Relaxed structures from a DFT study of SiCl2I adsorbed on Si-terminated tetragonal MoSi2(112)

They can include metastable forms and reference structures, such as a clean host or a free molecule. Learned potentials proposed many of the starting structures, and made any amorphous part.

A slab (Cl2IMo24Si61), relaxed in rev-vdW-DF2 with the first 48 atoms held:
88
Lattice="12.8556 0 0 -3.222 9.6417 0 0 0 25" pbc="T T F"
Si 3.178 3.18 6
Si 9.606 3.18 6
Si -0.039 6.394 6
Si 6.389 6.394 6
Si 3.172 9.608 6
Si 9.6 9.608 6
Si 5.609 2.397 6.673
Si 12.036 2.397 6.673
Si 2.392 5.611 6.673
Si 8.82 5.611 6.673
Si -0.825 8.825 6.673
Si 5.603 8.825 6.673
Mo 1.581 1.583 7.321
Mo 8.009 1.583 7.321
Mo 4.793 4.797 7.321
Mo 11.22 4.797 7.321
Mo 1.576 8.011 7.321
Mo 8.004 8.011 7.321
Si 3.982 0.769 7.968
Si 10.41 0.769 7.968
Si 0.765 3.983 7.968
Si 7.193 3.983 7.968
Si 3.977 7.197 7.968
Si 10.404 7.197 7.968
Si 3.196 3.199 8.641
Si 9.624 3.199 8.641
Si -0.02 6.413 8.641
Si 6.407 6.413 8.641
Si 3.191 9.627 8.641
Si 9.619 9.627 8.641
Mo 5.597 2.385 9.289
Mo 12.024 2.385 9.289
Mo 2.38 5.599 9.289
Mo 8.808 5.599 9.289
Mo -0.836 8.813 9.289
Mo 5.591 8.813 9.289
Si 1.57 1.571 9.937
Si 7.997 1.571 9.937
Si 4.781 4.785 9.937
Si 11.209 4.785 9.937
Si 1.564 7.999 9.937
Si 7.992 7.999 9.937
Si 4 0.787 10.609
Si 10.428 0.787 10.609
Si 0.784 4.001 10.609
Si 7.212 4.001 10.609
Si 3.995 7.215 10.609
Si 10.423 7.215 10.609
Mo 3.181 3.197 11.257
Mo 9.617 3.197 11.259
Mo -0.03 6.409 11.275
Mo 6.403 6.401 11.261
Mo 3.194 9.609 11.253
Mo 9.613 9.611 11.264
Si 5.611 2.394 11.838
Si 2.387 5.617 11.848
Si 5.607 8.829 11.849
Si 12.032 2.411 11.853
Si 8.833 5.613 11.921
Si -0.834 8.833 11.859
Si 1.603 1.558 12.741
Si 8.015 1.565 12.736
Si 4.792 4.779 12.713
Si 1.595 8.017 12.723
Si 8.021 7.986 12.746
Si 11.212 4.796 12.761
Mo 4.035 0.809 13.121
Mo 7.202 3.999 13.13
Mo 10.452 0.804 13.168
Mo 0.807 4.02 13.178
Mo 4.017 7.232 13.178
Mo -2.383 7.264 13.253
Si 9.66 3.141 13.844
Si 6.425 6.366 13.848
Si 3.215 3.125 13.861
Si 0.008 6.354 13.862
Si 3.206 9.591 13.858
Si 9.646 9.573 13.854
Si -0.552 2.258 14.334
Si 5.754 2.342 14.312
Si 2.622 5.496 14.317
Si 5.806 8.746 14.329
Si -0.458 8.695 14.419
Si 8.81 5.337 14.496
Si 10.053 6.786 15.722
Cl -1.521 5.681 16.949
I -0.25 9.193 16.875
Cl 8.905 7.996 16.972

A slab (Cl2IMo24Si61), relaxed in rev-vdW-DF2 with the first 48 atoms held:
88
Lattice="12.8556 0 0 -3.222 9.6417 0 0 0 25" pbc="T T F"
Si 3.178 3.18 6
Si 9.606 3.18 6
Si -0.039 6.394 6
Si 6.389 6.394 6
Si 3.172 9.608 6
Si 9.6 9.608 6
Si 5.609 2.397 6.673
Si 12.036 2.397 6.673
Si 2.392 5.611 6.673
Si 8.82 5.611 6.673
Si -0.825 8.825 6.673
Si 5.603 8.825 6.673
Mo 1.581 1.583 7.321
Mo 8.009 1.583 7.321
Mo 4.793 4.797 7.321
Mo 11.22 4.797 7.321
Mo 1.576 8.011 7.321
Mo 8.004 8.011 7.321
Si 3.982 0.769 7.968
Si 10.41 0.769 7.968
Si 0.765 3.983 7.968
Si 7.193 3.983 7.968
Si 3.977 7.197 7.968
Si 10.404 7.197 7.968
Si 3.196 3.199 8.641
Si 9.624 3.199 8.641
Si -0.02 6.413 8.641
Si 6.407 6.413 8.641
Si 3.191 9.627 8.641
Si 9.619 9.627 8.641
Mo 5.597 2.385 9.289
Mo 12.024 2.385 9.289
Mo 2.38 5.599 9.289
Mo 8.808 5.599 9.289
Mo -0.836 8.813 9.289
Mo 5.591 8.813 9.289
Si 1.57 1.571 9.937
Si 7.997 1.571 9.937
Si 4.781 4.785 9.937
Si 11.209 4.785 9.937
Si 1.564 7.999 9.937
Si 7.992 7.999 9.937
Si 4 0.787 10.609
Si 10.428 0.787 10.609
Si 0.784 4.001 10.609
Si 7.212 4.001 10.609
Si 3.995 7.215 10.609
Si 10.423 7.215 10.609
Mo 3.198 3.186 11.257
Mo 9.617 3.188 11.263
Mo -0.031 6.409 11.262
Mo 6.401 6.403 11.263
Mo 3.182 9.617 11.264
Mo 9.614 9.62 11.267
Si 5.604 2.405 11.848
Si 2.397 5.616 11.844
Si 8.819 5.617 11.845
Si -0.828 8.832 11.847
Si 5.599 8.83 11.847
Si 12.04 2.401 11.85
Si 1.585 1.583 12.744
Si 8.019 1.568 12.728
Si 4.802 4.782 12.733
Si 11.238 4.777 12.739
Si 1.584 7.993 12.722
Si 8.016 7.994 12.725
Mo 0.807 4.013 13.137
Mo 4.018 0.803 13.17
Mo 10.445 0.801 13.161
Mo 7.239 4.019 13.171
Mo -2.409 7.237 13.174
Mo 4.016 7.233 13.174
Si 3.21 3.145 13.864
Si 9.665 3.13 13.861
Si -0.001 6.336 13.873
Si 6.429 6.354 13.863
Si 3.21 9.567 13.864
Si 9.617 9.584 13.861
Si 5.834 2.287 14.315
Si 2.559 5.516 14.307
Si 9.064 5.491 14.312
Si -0.601 8.709 14.315
Si 5.845 8.716 14.313
Si -0.599 2.285 14.41
Si -0.567 2.442 16.748
Cl 1.401 2.382 17.407
I -1.544 4.625 17.418
Cl 11.272 0.929 17.729

A slab (Cl2IMo24Si61), relaxed in rev-vdW-DF2 with the first 48 atoms held:
88
Lattice="12.8556 0 0 -3.222 9.6417 0 0 0 25" pbc="T T F"
Si 3.178 3.18 6
Si 9.606 3.18 6
Si -0.039 6.394 6
Si 6.389 6.394 6
Si 3.172 9.608 6
Si 9.6 9.608 6
Si 5.609 2.397 6.673
Si 12.036 2.397 6.673
Si 2.392 5.611 6.673
Si 8.82 5.611 6.673
Si -0.825 8.825 6.673
Si 5.603 8.825 6.673
Mo 1.581 1.583 7.321
Mo 8.009 1.583 7.321
Mo 4.793 4.797 7.321
Mo 11.22 4.797 7.321
Mo 1.576 8.011 7.321
Mo 8.004 8.011 7.321
Si 3.982 0.769 7.968
Si 10.41 0.769 7.968
Si 0.765 3.983 7.968
Si 7.193 3.983 7.968
Si 3.977 7.197 7.968
Si 10.404 7.197 7.968
Si 3.196 3.199 8.641
Si 9.624 3.199 8.641
Si -0.02 6.413 8.641
Si 6.407 6.413 8.641
Si 3.191 9.627 8.641
Si 9.619 9.627 8.641
Mo 5.597 2.385 9.289
Mo 12.024 2.385 9.289
Mo 2.38 5.599 9.289
Mo 8.808 5.599 9.289
Mo -0.836 8.813 9.289
Mo 5.591 8.813 9.289
Si 1.57 1.571 9.937
Si 7.997 1.571 9.937
Si 4.781 4.785 9.937
Si 11.209 4.785 9.937
Si 1.564 7.999 9.937
Si 7.992 7.999 9.937
Si 4 0.787 10.609
Si 10.428 0.787 10.609
Si 0.784 4.001 10.609
Si 7.212 4.001 10.609
Si 3.995 7.215 10.609
Si 10.423 7.215 10.609
Mo 3.19 3.189 11.262
Mo 9.614 3.195 11.262
Mo -0.029 6.403 11.264
Mo 6.402 6.406 11.266
Mo 3.183 9.616 11.263
Mo 9.621 9.614 11.257
Si 5.608 2.403 11.845
Si 12.042 2.402 11.844
Si 2.387 5.617 11.847
Si 8.816 5.619 11.847
Si -0.829 8.833 11.847
Si 5.607 8.829 11.85
Si 1.591 1.568 12.733
Si 8.027 1.563 12.739
Si 4.804 4.78 12.726
Si 11.228 4.779 12.722
Si 1.586 7.996 12.728
Si 8.008 8.01 12.743
Mo 10.451 0.799 13.136
Mo 4.028 0.806 13.171
Mo 0.805 4.019 13.174
Mo 7.235 4.023 13.174
Mo -2.415 7.231 13.17
Mo 4.012 7.229 13.161
Si 3.218 3.14 13.863
Si 9.643 3.122 13.873
Si -0.001 6.354 13.864
Si 6.406 6.37 13.861
Si 3.232 9.558 13.861
Si 9.632 9.573 13.864
Si -0.652 2.302 14.307
Si 5.853 2.278 14.312
Si 2.633 5.503 14.313
Si 9.043 5.496 14.315
Si -0.6 8.716 14.315
Si 5.826 8.712 14.41
Si 5.86 8.868 16.748
I 8.11 1.412 17.418
Cl 7.827 8.803 17.407
Cl 4.84 7.356 17.727

A slab (Cl2IMo24Si61), relaxed in rev-vdW-DF2 with the first 48 atoms held:
88
Lattice="12.8556 0 0 -3.222 9.6417 0 0 0 25" pbc="T T F"
Si 3.178 3.18 6
Si 9.606 3.18 6
Si -0.039 6.394 6
Si 6.389 6.394 6
Si 3.172 9.608 6
Si 9.6 9.608 6
Si 5.609 2.397 6.673
Si 12.036 2.397 6.673
Si 2.392 5.611 6.673
Si 8.82 5.611 6.673
Si -0.825 8.825 6.673
Si 5.603 8.825 6.673
Mo 1.581 1.583 7.321
Mo 8.009 1.583 7.321
Mo 4.793 4.797 7.321
Mo 11.22 4.797 7.321
Mo 1.576 8.011 7.321
Mo 8.004 8.011 7.321
Si 3.982 0.769 7.968
Si 10.41 0.769 7.968
Si 0.765 3.983 7.968
Si 7.193 3.983 7.968
Si 3.977 7.197 7.968
Si 10.404 7.197 7.968
Si 3.196 3.199 8.641
Si 9.624 3.199 8.641
Si -0.02 6.413 8.641
Si 6.407 6.413 8.641
Si 3.191 9.627 8.641
Si 9.619 9.627 8.641
Mo 5.597 2.385 9.289
Mo 12.024 2.385 9.289
Mo 2.38 5.599 9.289
Mo 8.808 5.599 9.289
Mo -0.836 8.813 9.289
Mo 5.591 8.813 9.289
Si 1.57 1.571 9.937
Si 7.997 1.571 9.937
Si 4.781 4.785 9.937
Si 11.209 4.785 9.937
Si 1.564 7.999 9.937
Si 7.992 7.999 9.937
Si 4 0.787 10.609
Si 10.428 0.787 10.609
Si 0.784 4.001 10.609
Si 7.212 4.001 10.609
Si 3.995 7.215 10.609
Si 10.423 7.215 10.609
Mo 3.19 3.191 11.265
Mo 9.615 3.189 11.263
Mo -0.027 6.404 11.266
Mo 6.41 6.401 11.257
Mo 3.18 9.623 11.261
Mo 9.612 9.617 11.262
Si 5.605 2.404 11.846
Si 12.031 2.403 11.847
Si 8.816 5.617 11.848
Si -0.825 8.831 11.847
Si 5.608 8.831 11.843
Si 2.396 5.614 11.85
Si 1.592 1.569 12.727
Si 8.017 1.567 12.725
Si 4.795 4.797 12.746
Si 11.228 4.784 12.733
Si 1.594 7.993 12.738
Si 8.013 7.996 12.729
Mo 4.018 7.228 13.135
Mo 4.023 0.809 13.177
Mo 10.45 0.805 13.175
Mo 0.8 4.015 13.16
Mo 7.23 4.017 13.167
Mo -2.408 7.233 13.17
Si 9.643 3.147 13.863
Si 3.196 3.163 13.859
Si 0.017 6.348 13.866
Si 6.416 6.357 13.871
Si 3.212 9.555 13.868
Si 9.639 9.571 13.861
Si -0.588 2.297 14.314
Si 5.824 2.29 14.314
Si 9.021 5.517 14.319
Si -0.605 8.722 14.315
Si 5.773 8.727 14.305
Si 2.604 5.509 14.411
Si 2.675 5.635 16.748
I 5.045 5.403 17.442
Cl 1.976 7.482 17.385
Cl 1.572 4.18 17.723

A slab (Cl2IMo24Si61), relaxed in rev-vdW-DF2 with the first 48 atoms held:
88
Lattice="12.8556 0 0 -3.222 9.6417 0 0 0 25" pbc="T T F"
Si 3.178 3.18 6
Si 9.606 3.18 6
Si -0.039 6.394 6
Si 6.389 6.394 6
Si 3.172 9.608 6
Si 9.6 9.608 6
Si 5.609 2.397 6.673
Si 12.036 2.397 6.673
Si 2.392 5.611 6.673
Si 8.82 5.611 6.673
Si -0.825 8.825 6.673
Si 5.603 8.825 6.673
Mo 1.581 1.583 7.321
Mo 8.009 1.583 7.321
Mo 4.793 4.797 7.321
Mo 11.22 4.797 7.321
Mo 1.576 8.011 7.321
Mo 8.004 8.011 7.321
Si 3.982 0.769 7.968
Si 10.41 0.769 7.968
Si 0.765 3.983 7.968
Si 7.193 3.983 7.968
Si 3.977 7.197 7.968
Si 10.404 7.197 7.968
Si 3.196 3.199 8.641
Si 9.624 3.199 8.641
Si -0.02 6.413 8.641
Si 6.407 6.413 8.641
Si 3.191 9.627 8.641
Si 9.619 9.627 8.641
Mo 5.597 2.385 9.289
Mo 12.024 2.385 9.289
Mo 2.38 5.599 9.289
Mo 8.808 5.599 9.289
Mo -0.836 8.813 9.289
Mo 5.591 8.813 9.289
Si 1.57 1.571 9.937
Si 7.997 1.571 9.937
Si 4.781 4.785 9.937
Si 11.209 4.785 9.937
Si 1.564 7.999 9.937
Si 7.992 7.999 9.937
Si 4 0.787 10.609
Si 10.428 0.787 10.609
Si 0.784 4.001 10.609
Si 7.212 4.001 10.609
Si 3.995 7.215 10.609
Si 10.423 7.215 10.609
Mo 3.191 3.184 11.265
Mo 9.627 3.181 11.253
Mo -0.028 6.412 11.259
Mo 6.393 6.411 11.257
Mo 3.182 9.622 11.273
Mo 9.614 9.614 11.261
Si 12.039 2.402 11.848
Si 8.822 5.608 11.839
Si 5.598 8.832 11.846
Si 5.601 2.404 11.857
Si 2.388 5.625 11.851
Si -0.811 8.827 11.917
Si 1.6 1.56 12.744
Si 8.027 1.588 12.728
Si 4.813 4.771 12.739
Si 11.225 4.777 12.737
Si 8.003 7.992 12.716
Si 1.57 8.01 12.761
Mo 7.245 4.022 13.125
Mo 10.413 7.213 13.133
Mo 4.051 0.835 13.247
Mo 10.451 0.805 13.178
Mo 0.807 4.019 13.164
Mo 4.017 7.233 13.177
Si 0.015 6.354 13.844
Si 9.639 9.58 13.847
Si 3.222 3.142 13.861
Si 9.638 3.16 13.859
Si 6.424 6.337 13.862
Si 3.22 9.575 13.859
Si -0.605 2.313 14.325
Si 2.655 5.473 14.33
Si 8.967 5.55 14.31
Si 5.833 8.71 14.313
Si 5.961 2.287 14.427
Si -0.823 8.557 14.49
Si 3.645 0.349 15.727
Cl 6.012 2.558 16.516
Cl 1.733 8.901 16.946
I 2.244 1.779 17.212
